Relaxed structures from a DFT study of interstitial H in amorphous In-Ga-Zn oxide (In:Ga:Zn = 1:1:2)

They can include metastable forms and reference structures, such as a clean host or a free molecule. Learned potentials proposed many of the starting structures, and made any amorphous part.

A periodic cell (Ga18HIn18O90Zn36, charge -1), relaxed in r2SCAN:
163
Lattice="12.801 0 0 0 12.801 0 0 0 12.801" pbc="T T T"
O 1.906 3.671 0.132
O 10.505 6.324 0.08
In 4.098 8.591 0.078
Zn 1.395 7.309 0.262
O 3.572 0.435 0.391
O 8.642 11.592 0.423
O 8.749 2.052 0.529
Zn 3.456 4.777 0.543
O 6.056 2.478 0.604
O 10.287 8.982 0.622
O 5.457 10.263 0.606
O 2.185 9.204 0.8
Zn 0.486 2.578 0.91
O 7.526 4.982 0.902
Zn 11.7 5.276 1.176
O 11.03 0.29 1.268
Zn 5.148 0.974 1.359
Ga 7.57 3.214 1.449
O 0.178 11.062 1.387
O 11.703 3.47 1.482
O 0.361 6.471 1.571
Zn 9.556 7.425 1.607
O 7.635 7.814 1.68
Zn 11.344 9.992 1.764
Ga 2.609 0.551 1.957
O 0.873 0.998 1.977
In 10.313 2.068 2.021
O 4.827 7.881 1.95
O 4.675 4.761 2.081
Zn 6.351 9.612 2.185
In 6.251 6.208 2.253
Zn 8.953 11.7 2.29
O 2.991 11.634 2.593
Ga 12.355 12.573 2.558
O 3.724 1.841 2.651
In 1.592 10.081 2.747
O 8.882 3.338 2.799
O 10.639 6.378 2.87
O 5.711 12.685 2.906
Ga 12.388 7.073 3.118
O 12.47 8.936 3.086
O 7.838 10.364 3.163
O 10.744 11.345 3.212
Ga 4.449 3.361 3.267
O 8.496 0.491 3.453
O 11.472 1.184 3.74
Ga 4.233 8.339 3.657
O 6.209 2.738 3.818
Ga 4.418 11.622 3.777
O 7.561 5.559 3.893
O 5.166 9.928 3.868
Ga 6.762 0.924 4.007
In 9.662 4.831 4.041
O 2.482 8.664 4.074
O 0.535 11.629 4.051
O 5.081 6.894 4.372
O 11.62 3.941 4.594
O 0.337 6.451 4.635
O 3.513 4.064 4.704
In 11.86 10.198 4.745
In 10.059 0.074 4.802
Ga 8.179 9.818 4.791
Ga 12.4 2.312 4.894
O 9.953 9.203 4.888
O 1.37 1.795 5.045
Zn 7.014 3.945 5.145
Zn 6.788 6.707 5.24
O 3.521 12.189 5.278
Zn 1.626 12.601 5.445
Zn 4.274 5.578 5.61
O 6.284 0.38 5.726
O 8.813 3.683 5.805
O 10.132 6.181 5.761
In 1.51 7.707 5.767
O 7.706 8.26 5.805
Ga 2.51 3.011 5.867
In 12.262 5.227 6.131
Ga 9.602 7.852 6.051
O 11.016 11.55 6.138
O 0.151 9.2 6.187
Zn 4.455 0.456 6.535
O 9.057 0.717 6.462
O 6.107 5.278 6.455
O 7.956 10.752 6.472
O 11.735 1.776 6.555
O 3.116 6.699 6.672
O 1.267 4.095 6.777
O 3.919 2.34 6.856
Ga 7.547 12.613 6.901
Zn 9.91 2.448 7.006
Zn 9.319 5.003 7.14
Zn 9.841 10.486 7.321
O 0.347 6.664 7.45
Zn 6.86 9.323 7.399
O 1.008 12.215 7.378
Zn 0.844 10.352 7.548
Zn 11.842 12.762 7.49
O 11.09 4.337 7.671
O 10.059 8.519 7.705
Zn 0.195 2.62 7.98
Zn 3.736 7.887 8.037
H 1.721 1.916 8.092
Zn 1.857 5.43 8.136
Zn 6.529 5.96 8.229
O 2.446 9.449 8.226
Zn 11.928 7.882 8.262
O 5.12 9.35 8.266
O 4.282 12.749 8.412
O 8.358 5.438 8.693
O 7.292 7.963 8.705
O 7.41 12.535 8.698
O 10.384 11.528 8.826
In 3.592 2.166 8.903
O 9.457 2.155 8.909
O 12.233 0.914 9.148
O 12.638 9.521 9.116
In 3.762 10.837 9.173
Zn 9.174 0.221 9.35
Zn 1.152 0.072 9.408
O 2.51 6.798 9.408
Zn 11.42 5.038 9.497
Zn 8.524 3.664 9.616
O 2.809 4.161 9.64
O 5.18 6.334 9.59
In 9.122 7.499 9.558
O 12.754 3.65 9.711
Zn 5.926 0.265 9.814
O 11.131 6.879 9.837
In 1.677 8.586 10.04
Ga 11.286 10.452 10.01
O 5.294 2.077 10.154
In 5.775 8.456 10.157
O 2.409 1.256 10.409
In 11.145 2.237 10.405
Ga 3.576 5.676 10.558
O 1.942 11.338 10.604
O 10.069 9.2 10.677
O 10.16 4.08 10.798
O 3.702 9.067 10.767
O 4.878 11.617 10.791
In 1.456 3.04 11.031
O 7.307 3.995 11.082
O 9.893 0.566 11.174
Zn 6.301 5.75 11.301
O 8.143 6.806 11.308
O 7.255 9.731 11.334
O 11.957 11.217 11.522
Zn 3.294 12.654 11.468
Ga 5.782 3.028 11.628
O 6.873 0.105 11.73
O 4.695 4.552 11.746
O 0.377 8.402 11.704
Zn 11.227 7.819 11.763
O 12.611 1.811 11.92
O 5.678 7.473 12.047
Ga 6.238 11.176 12.03
In 8.994 5.074 12.177
Zn 9.205 10.104 12.168
Zn 11.621 0.141 12.266
O 2.967 6.487 12.265
In 0.934 10.455 12.315
Ga 8.525 0.475 12.417
Zn 7.405 8.147 12.612

A periodic cell (Ga18HIn18O90Zn36, charge -1), relaxed in HSE06:
163
Lattice="12.801 0 0 0 12.801 0 0 0 12.801" pbc="T T T"
O 1.907 3.666 0.113
O 10.503 6.312 0.069
In 4.107 8.599 0.079
Zn 1.405 7.319 0.262
O 3.578 0.419 0.406
O 8.68 11.593 0.436
O 8.776 2.032 0.528
Zn 3.46 4.768 0.538
O 6.087 2.47 0.597
O 10.29 8.973 0.62
O 5.472 10.246 0.599
O 2.196 9.212 0.789
Zn 0.494 2.573 0.902
O 7.555 4.972 0.894
Zn 11.706 5.283 1.176
O 11.06 0.306 1.266
Zn 5.14 0.997 1.373
Ga 7.608 3.205 1.419
O 0.185 11.055 1.376
O 11.719 3.475 1.48
O 0.355 6.488 1.568
Zn 9.555 7.41 1.595
O 7.63 7.785 1.671
Zn 11.339 10.002 1.762
O 4.835 7.869 1.941
Ga 2.613 0.551 1.963
O 0.882 0.998 1.979
In 10.342 2.077 2.004
O 4.685 4.752 2.09
In 6.259 6.188 2.244
Zn 6.333 9.591 2.198
Zn 8.91 11.688 2.316
O 3.714 1.864 2.638
O 2.972 11.637 2.608
Ga 12.362 12.576 2.553
In 1.582 10.081 2.733
O 8.896 3.32 2.791
O 10.636 6.364 2.867
O 5.685 12.697 2.93
Ga 12.376 7.078 3.111
O 12.458 8.939 3.088
O 7.824 10.328 3.181
O 10.731 11.347 3.205
Ga 4.448 3.363 3.289
O 8.463 0.46 3.489
Ga 4.219 8.33 3.638
O 11.463 1.19 3.741
Ga 4.398 11.62 3.785
O 6.182 2.725 3.876
O 7.557 5.547 3.884
O 5.132 9.924 3.859
Ga 6.738 0.917 4.037
In 9.656 4.819 4.039
O 2.467 8.65 4.033
O 0.524 11.633 4.034
O 5.072 6.9 4.364
O 11.613 3.944 4.601
O 0.322 6.45 4.625
O 3.511 4.061 4.725
In 11.859 10.211 4.733
In 10.057 0.077 4.789
Ga 8.184 9.814 4.81
Ga 12.39 2.315 4.896
O 9.957 9.217 4.919
O 1.358 1.807 5.057
Zn 7.008 3.948 5.165
Zn 6.782 6.708 5.217
O 3.512 12.197 5.284
Zn 1.615 12.605 5.441
Zn 4.264 5.597 5.608
O 10.121 6.185 5.744
In 1.493 7.71 5.731
O 6.277 0.368 5.755
O 8.812 3.686 5.806
O 7.709 8.252 5.807
Ga 2.502 3.012 5.884
In 12.263 5.229 6.124
Ga 9.601 7.85 6.056
O 0.193 9.234 6.146
O 11.017 11.56 6.118
O 9.057 0.705 6.449
O 6.099 5.297 6.453
O 7.954 10.745 6.481
Zn 4.447 0.446 6.56
O 11.729 1.785 6.553
O 3.101 6.742 6.648
O 1.264 4.108 6.781
O 3.902 2.336 6.88
Ga 7.555 12.608 6.907
Zn 9.899 2.436 6.999
Zn 9.334 5.008 7.132
Zn 9.86 10.485 7.305
O 0.335 6.679 7.425
Zn 6.862 9.317 7.409
O 0.996 12.21 7.376
Zn 11.845 12.773 7.483
Zn 0.851 10.342 7.555
O 11.101 4.359 7.666
O 10.058 8.51 7.706
Zn 0.185 2.631 7.986
Zn 3.714 7.918 8.023
H 1.722 1.906 8.094
Zn 1.845 5.454 8.129
Zn 6.535 5.956 8.23
Zn 11.919 7.867 8.287
O 5.122 9.349 8.284
O 2.456 9.478 8.263
O 4.272 12.741 8.435
O 8.363 5.435 8.684
O 7.294 7.966 8.72
O 7.422 12.547 8.699
O 10.401 11.517 8.818
In 3.605 2.184 8.92
O 9.466 2.157 8.907
O 12.227 0.921 9.149
O 12.645 9.506 9.118
In 3.772 10.84 9.203
Zn 9.193 0.218 9.344
Zn 1.171 0.107 9.376
O 2.512 6.809 9.402
Zn 11.4 5.029 9.503
Zn 8.528 3.664 9.613
O 2.808 4.167 9.645
O 5.182 6.326 9.593
In 9.118 7.508 9.564
O 12.75 3.654 9.721
Zn 5.935 0.262 9.821
O 11.11 6.873 9.844
Ga 11.297 10.446 10.006
In 1.694 8.589 10.051
O 5.302 2.078 10.161
In 5.77 8.443 10.155
O 2.416 1.281 10.407
In 11.148 2.235 10.404
Ga 3.574 5.679 10.557
O 1.951 11.352 10.629
O 10.074 9.203 10.67
O 10.155 4.066 10.805
O 3.708 9.066 10.777
O 4.884 11.622 10.803
In 1.448 3.045 11.025
O 7.31 3.995 11.081
O 9.902 0.567 11.17
Zn 6.294 5.746 11.288
O 8.139 6.804 11.299
O 7.257 9.719 11.34
O 11.966 11.21 11.515
Zn 3.293 12.674 11.472
Ga 5.792 3.033 11.63
O 6.9 0.076 11.732
O 4.699 4.545 11.745
O 0.392 8.411 11.695
Zn 11.227 7.826 11.767
O 12.61 1.816 11.908
O 5.663 7.471 12.032
Ga 6.242 11.162 12.024
In 8.994 5.088 12.155
Zn 9.212 10.1 12.17
Zn 11.628 0.139 12.256
O 2.964 6.478 12.256
In 0.938 10.457 12.309
Ga 8.545 0.458 12.418
Zn 7.384 8.132 12.609

A periodic cell (Ga18HIn18O90Zn36, charge +1), relaxed in r2SCAN:
163
Lattice="12.801 0 0 0 12.801 0 0 0 12.801" pbc="T T T"
O 10.517 6.236 0.123
In 4.074 8.518 0.084
O 1.893 3.63 0.156
Zn 1.386 7.275 0.269
O 3.764 0.698 0.352
O 9.032 11.616 0.417
O 11.649 3.282 0.616
Zn 3.453 4.78 0.558
O 10.307 8.924 0.598
O 8.659 2.038 0.691
Zn 0.569 2.283 0.682
O 6.002 2.518 0.73
O 5.401 10.179 0.672
O 2.173 9.127 0.822
Zn 11.918 5.125 0.886
Zn 5.571 0.649 1.046
O 7.458 4.938 1.003
O 11.162 0.423 1.205
O 0.136 11.025 1.313
O 0.353 6.375 1.565
Zn 9.554 7.396 1.612
Ga 7.488 3.199 1.704
O 7.615 7.798 1.688
Zn 11.331 9.94 1.782
Ga 2.82 0.618 1.892
O 1.025 0.94 1.933
In 10.386 2.166 1.942
O 4.77 7.762 1.93
O 4.589 4.713 2.137
Zn 6.434 9.5 2.177
In 6.199 6.171 2.276
Zn 8.97 11.688 2.317
O 3.058 11.637 2.481
Ga 12.416 12.578 2.452
In 1.615 10.086 2.69
O 9.066 3.465 2.782
O 5.799 12.66 2.83
O 10.604 6.512 2.966
O 3.583 1.702 3.132
Ga 12.377 7.064 3.089
O 12.497 8.941 3.095
O 7.907 10.32 3.151
O 10.811 11.38 3.175
Ga 4.422 3.272 3.263
O 8.541 0.494 3.437
O 11.52 1.268 3.627
O 6.358 2.76 3.614
Ga 4.237 8.322 3.621
Ga 4.51 11.567 3.648
O 5.236 9.877 3.804
O 7.546 5.583 3.897
O 0.596 11.687 3.908
Ga 6.801 0.9 3.976
O 2.513 8.717 4.045
In 9.668 4.962 4.063
O 5.091 6.904 4.377
O 11.657 4.042 4.547
Zn 1.929 0.106 4.627
O 0.392 6.518 4.615
In 10.169 0.093 4.742
In 11.941 10.274 4.744
O 3.606 4.013 4.809
Ga 8.195 9.833 4.811
Ga 12.335 2.375 4.875
O 1.298 1.881 5.028
O 10.003 9.329 5.028
Zn 6.982 4.007 5.084
O 3.572 12.12 5.149
Zn 6.791 6.743 5.253
Zn 4.273 5.615 5.607
O 6.252 0.451 5.713
In 1.517 7.836 5.741
O 8.782 3.793 5.776
O 10.179 6.221 5.827
O 7.75 8.262 5.811
Ga 2.452 3.042 5.883
In 12.295 5.323 6.099
Ga 9.633 7.895 6.1
O 11.143 11.656 6.141
O 0.337 9.448 6.19
O 9.001 0.593 6.348
O 11.533 1.812 6.442
O 6.105 5.279 6.444
Zn 4.391 0.346 6.506
O 7.913 10.749 6.484
Zn 9.639 2.36 6.697
O 3.096 6.743 6.651
O 3.657 2.149 6.93
O 1.178 3.984 6.933
Ga 7.488 12.583 6.889
Zn 9.405 4.985 7.192
Zn 9.903 10.558 7.231
O 0.39 6.746 7.399
Zn 6.858 9.337 7.422
Zn 11.767 0.131 7.645
Zn 0.807 10.547 7.683
O 11.212 4.48 7.766
O 10.077 8.558 7.756
Zn 3.7 8.011 7.95
Zn 12.463 2.946 8.066
Zn 1.907 5.489 8.053
Zn 6.558 5.978 8.196
Zn 11.907 7.829 8.29
O 5.103 9.382 8.284
O 2.417 9.534 8.288
O 0.669 12.316 8.276
O 4.376 12.713 8.405
O 9.141 2.237 8.646
O 8.385 5.469 8.694
O 7.277 7.968 8.715
O 7.472 12.543 8.709
O 10.389 11.559 8.814
In 3.814 2.148 8.948
H 10.151 2.135 8.852
O 11.513 1.555 9.094
O 12.642 9.425 9.124
In 3.707 10.864 9.284
Zn 9.225 0.241 9.4
O 2.559 6.793 9.369
O 2.955 4.157 9.512
Zn 8.456 3.725 9.649
O 5.238 6.291 9.601
In 9.104 7.508 9.582
Zn 5.942 0.19 9.725
Zn 11.413 5.086 9.666
O 11.117 6.912 9.903
Ga 11.273 10.377 9.921
O 12.795 3.791 10.042
In 1.65 8.514 10.029
Zn 0.813 0.094 10.107
In 5.734 8.422 10.139
O 2.452 1.359 10.29
O 5.419 1.981 10.284
Ga 3.635 5.689 10.515
O 10.045 9.208 10.669
O 10.069 4.061 10.814
O 3.688 9.063 10.786
O 4.95 11.666 10.807
O 2.083 11.428 10.866
In 11.315 2.43 11.044
In 1.716 3.189 10.983
O 9.778 0.734 11.222
O 7.299 3.993 11.156
Zn 6.303 5.727 11.289
O 8.162 6.768 11.342
O 12.105 11.254 11.284
O 7.258 9.718 11.386
Zn 3.364 0.002 11.492
O 0.103 1.259 11.701
O 4.652 4.504 11.743
O 0.375 8.367 11.717
Ga 5.798 3.021 11.761
Zn 11.202 7.804 11.804
O 5.665 7.444 12.024
Ga 6.159 11.061 12.085
O 2.943 6.441 12.23
Zn 9.176 10.047 12.168
O 6.752 0.007 12.322
In 8.936 5.033 12.298
In 0.964 10.401 12.316
Zn 11.383 12.663 12.258
Ga 8.511 0.476 12.566
Zn 7.393 8.083 12.614

A periodic cell (Ga18HIn18O90Zn36, charge +1), relaxed in HSE06:
163
Lattice="12.801 0 0 0 12.801 0 0 0 12.801" pbc="T T T"
O 1.906 3.609 0.129
O 10.5 6.235 0.106
In 4.082 8.522 0.085
Zn 1.398 7.282 0.269
O 3.776 0.673 0.369
O 9.055 11.611 0.432
Zn 3.457 4.765 0.549
O 10.31 8.919 0.606
O 8.681 2.019 0.699
Zn 0.559 2.306 0.692
O 6.033 2.516 0.719
O 11.654 3.301 0.684
O 5.412 10.158 0.665
O 2.187 9.138 0.817
Zn 11.875 5.151 0.935
O 7.488 4.934 0.999
Zn 5.579 0.652 1.058
O 11.176 0.425 1.212
O 0.143 11.015 1.311
O 0.349 6.396 1.559
Zn 9.548 7.386 1.603
Ga 7.519 3.196 1.678
O 7.606 7.78 1.68
Zn 11.332 9.944 1.788
Ga 2.819 0.623 1.895
O 1.026 0.937 1.918
In 10.397 2.162 1.946
O 4.772 7.742 1.918
O 4.601 4.701 2.136
Zn 6.425 9.484 2.189
In 6.202 6.154 2.266
Zn 8.946 11.672 2.332
Ga 12.425 12.578 2.446
O 3.039 11.647 2.506
In 1.613 10.088 2.683
O 9.063 3.439 2.793
O 10.617 6.472 2.935
O 5.781 12.668 2.856
O 3.569 1.724 3.12
Ga 12.377 7.069 3.084
O 12.489 8.943 3.106
O 7.901 10.294 3.171
O 10.804 11.375 3.18
Ga 4.427 3.276 3.281
O 8.52 0.467 3.461
O 11.514 1.267 3.637
Ga 4.225 8.311 3.599
O 6.339 2.752 3.652
Ga 4.496 11.569 3.66
O 5.204 9.873 3.79
O 7.547 5.581 3.883
O 0.589 11.687 3.897
Ga 6.788 0.902 3.998
O 2.502 8.704 4.011
In 9.667 4.949 4.055
O 5.085 6.909 4.366
Zn 1.923 0.1 4.633
O 11.658 4.04 4.552
O 0.384 6.517 4.607
In 10.168 0.08 4.725
In 11.948 10.282 4.742
O 3.612 4.013 4.826
Ga 8.206 9.831 4.83
Ga 12.337 2.376 4.875
O 1.298 1.884 5.036
Zn 6.984 4.014 5.088
O 10.01 9.338 5.059
Zn 6.788 6.749 5.226
O 3.575 12.135 5.162
Zn 4.269 5.633 5.607
O 6.262 0.458 5.741
In 1.504 7.839 5.71
O 8.786 3.799 5.769
O 10.175 6.227 5.801
O 7.754 8.259 5.813
Ga 2.451 3.046 5.891
In 12.294 5.325 6.087
Ga 9.631 7.891 6.107
O 11.148 11.66 6.126
O 0.381 9.478 6.159
O 9.021 0.581 6.337
O 11.545 1.832 6.446
O 6.105 5.303 6.439
Zn 4.396 0.358 6.524
O 7.914 10.748 6.49
O 3.084 6.78 6.632
Zn 9.633 2.354 6.68
O 1.182 4.006 6.918
Ga 7.51 12.585 6.893
O 3.641 2.155 6.959
Zn 9.409 4.996 7.176
Zn 9.92 10.549 7.224
O 0.373 6.759 7.371
Zn 6.864 9.338 7.434
Zn 11.766 0.131 7.635
Zn 0.821 10.54 7.691
O 11.213 4.504 7.755
O 10.075 8.542 7.76
Zn 3.684 8.033 7.944
Zn 12.427 2.948 8.05
Zn 1.892 5.52 8.032
Zn 6.561 5.983 8.196
Zn 11.903 7.815 8.31
O 5.107 9.379 8.297
O 2.43 9.559 8.322
O 0.654 12.312 8.284
O 4.368 12.708 8.422
O 9.101 2.26 8.62
O 8.391 5.483 8.68
O 7.282 7.98 8.736
O 7.488 12.555 8.709
H 10.101 2.143 8.826
O 10.397 11.536 8.813
In 3.807 2.159 8.966
O 11.443 1.552 9.071
O 12.655 9.411 9.127
In 3.73 10.864 9.305
Zn 9.25 0.236 9.394
O 2.549 6.797 9.367
O 2.946 4.152 9.536
Zn 8.447 3.743 9.636
O 5.228 6.291 9.594
In 9.105 7.519 9.589
Zn 5.944 0.196 9.707
Zn 11.396 5.073 9.666
O 11.103 6.9 9.91
Ga 11.294 10.373 9.923
O 12.78 3.765 10.018
In 1.669 8.52 10.037
Zn 0.836 0.071 10.114
In 5.73 8.412 10.136
O 2.451 1.363 10.296
O 5.412 1.985 10.286
Ga 3.625 5.688 10.514
O 10.064 9.209 10.671
O 10.064 4.041 10.82
O 3.696 9.062 10.792
O 4.973 11.668 10.81
O 2.101 11.427 10.893
In 11.296 2.408 11
In 1.689 3.182 10.972
O 9.778 0.721 11.227
O 7.298 3.998 11.15
Zn 6.293 5.727 11.274
O 8.154 6.767 11.329
O 12.124 11.258 11.283
O 7.27 9.715 11.402
Zn 3.385 0.014 11.493
O 0.082 1.282 11.687
O 4.663 4.506 11.74
O 0.395 8.382 11.711
Ga 5.805 3.027 11.757
Zn 11.207 7.809 11.806
O 5.652 7.447 12.006
Ga 6.17 11.052 12.09
O 2.942 6.433 12.221
Zn 9.186 10.044 12.172
In 8.931 5.044 12.273
In 0.972 10.402 12.32
Zn 11.399 12.672 12.259
O 6.769 12.785 12.358
Ga 8.525 0.46 12.578
Zn 7.375 8.07 12.609

A periodic cell (Ga18HIn18O90Zn36, charge +1), relaxed in r2SCAN:
163
Lattice="12.801 0 0 0 12.801 0 0 0 12.801" pbc="T T T"
O 10.528 6.309 0.094
In 4.116 8.591 0.097
O 1.897 3.668 0.152
Zn 1.408 7.293 0.255
O 3.606 0.572 0.382
O 8.684 11.607 0.428
O 8.756 2.074 0.549
Zn 3.469 4.781 0.559
O 10.271 8.964 0.598
O 6.072 2.497 0.661
O 5.465 10.248 0.652
Zn 0.498 2.475 0.814
O 2.193 9.167 0.811
O 7.529 4.988 0.931
Zn 11.757 5.233 1.141
O 11.686 3.4 1.236
O 10.982 0.288 1.3
O 0.118 11.022 1.334
Zn 5.176 0.989 1.407
Ga 7.583 3.226 1.498
O 0.376 6.447 1.562
Zn 9.558 7.396 1.61
O 7.636 7.802 1.71
Zn 11.304 9.945 1.788
Ga 2.623 0.562 1.931
O 0.868 0.949 1.931
O 4.82 7.828 1.948
In 10.319 2.096 2.036
O 4.65 4.739 2.123
Zn 6.395 9.556 2.2
In 6.243 6.185 2.279
Zn 8.923 11.71 2.307
O 2.989 11.627 2.54
Ga 12.334 12.541 2.521
In 1.585 10.056 2.711
O 3.712 1.796 2.753
O 8.902 3.353 2.833
O 10.648 6.367 2.879
O 5.747 12.67 2.901
Ga 12.397 7.049 3.104
O 12.469 8.913 3.083
O 7.856 10.35 3.183
O 10.733 11.323 3.213
Ga 4.442 3.338 3.306
O 8.486 0.491 3.482
Ga 4.237 8.317 3.646
O 11.458 1.179 3.715
Ga 4.442 11.586 3.706
O 6.212 2.731 3.848
O 5.181 9.899 3.846
O 7.56 5.552 3.923
Ga 6.752 0.914 4.043
O 0.522 11.603 3.952
In 9.648 4.867 4.063
O 2.491 8.669 4.054
O 5.081 6.882 4.389
O 11.612 3.977 4.579
O 0.379 6.434 4.614
In 11.863 10.184 4.734
In 10.066 0.046 4.794
O 3.55 4.018 4.801
Ga 8.186 9.794 4.807
Ga 12.329 2.326 4.877
O 9.966 9.203 4.937
O 1.301 1.828 4.976
Zn 1.697 12.671 5.067
Zn 7.013 3.948 5.164
O 3.536 12.169 5.199
Zn 6.784 6.704 5.266
Zn 4.29 5.582 5.64
In 1.529 7.725 5.729
O 6.243 0.396 5.771
O 8.812 3.689 5.841
O 10.155 6.18 5.81
O 7.719 8.241 5.831
Ga 2.424 3.007 5.85
In 12.259 5.278 6.112
Ga 9.605 7.851 6.1
O 11.083 11.565 6.136
O 0.206 9.242 6.164
O 9.029 0.625 6.465
O 11.624 1.784 6.516
O 6.112 5.263 6.486
O 7.955 10.726 6.489
Zn 4.41 0.34 6.564
O 3.105 6.697 6.682
O 1.196 3.986 6.889
Ga 7.503 12.56 6.912
O 3.563 2.112 6.966
Zn 9.758 2.365 6.961
O 1.024 12.233 7.038
Zn 9.388 4.963 7.19
Zn 9.869 10.52 7.302
O 0.374 6.69 7.428
Zn 6.864 9.31 7.42
Zn 11.822 0.017 7.506
Zn 0.883 10.359 7.543
H 1.621 12.729 7.616
O 11.194 4.374 7.737
O 10.082 8.55 7.737
Zn 12.64 2.858 7.966
Zn 3.739 7.931 8.008
Zn 1.888 5.457 8.099
Zn 6.582 5.959 8.243
Zn 11.946 7.893 8.26
O 5.124 9.345 8.298
O 2.456 9.507 8.274
O 4.294 12.721 8.456
O 8.412 5.438 8.72
O 7.312 7.958 8.725
O 7.431 12.496 8.716
O 10.469 11.608 8.785
O 9.499 2.158 8.907
O 12.413 1.066 9.033
In 3.755 2.18 8.986
O 12.673 9.549 9.085
Zn 9.173 0.229 9.343
In 3.772 10.832 9.279
O 2.551 6.8 9.388
Zn 8.551 3.663 9.642
O 2.888 4.169 9.57
Zn 11.431 5.095 9.604
O 5.229 6.317 9.611
In 9.142 7.525 9.584
O 12.767 3.707 9.821
Zn 5.996 0.219 9.869
O 11.159 6.936 9.869
In 1.677 8.542 10.044
Ga 11.312 10.469 9.968
O 5.41 2.053 10.207
In 5.788 8.442 10.169
Zn 0.756 0.199 10.36
O 2.426 1.372 10.361
In 11.169 2.236 10.439
Ga 3.63 5.692 10.544
O 10.1 9.272 10.678
O 10.181 4.063 10.826
O 3.684 9.076 10.793
O 2.008 11.459 10.769
O 4.911 11.625 10.845
In 1.561 3.179 11.015
O 7.341 4.001 11.115
O 9.88 0.587 11.174
Zn 6.327 5.744 11.313
O 8.174 6.811 11.331
O 12.159 11.401 11.301
O 7.259 9.723 11.371
Zn 3.391 12.768 11.465
Ga 5.83 3.034 11.691
O 0.379 8.426 11.704
O 6.87 0.105 11.79
O 12.727 1.547 11.784
O 4.697 4.525 11.752
Zn 11.223 7.838 11.801
O 5.679 7.463 12.05
Ga 6.255 11.166 12.092
In 9.009 5.067 12.212
O 2.962 6.456 12.238
Zn 9.162 10.093 12.168
Zn 11.461 0.038 12.335
In 0.977 10.438 12.33
Ga 8.516 0.499 12.45
Zn 7.406 8.117 12.64
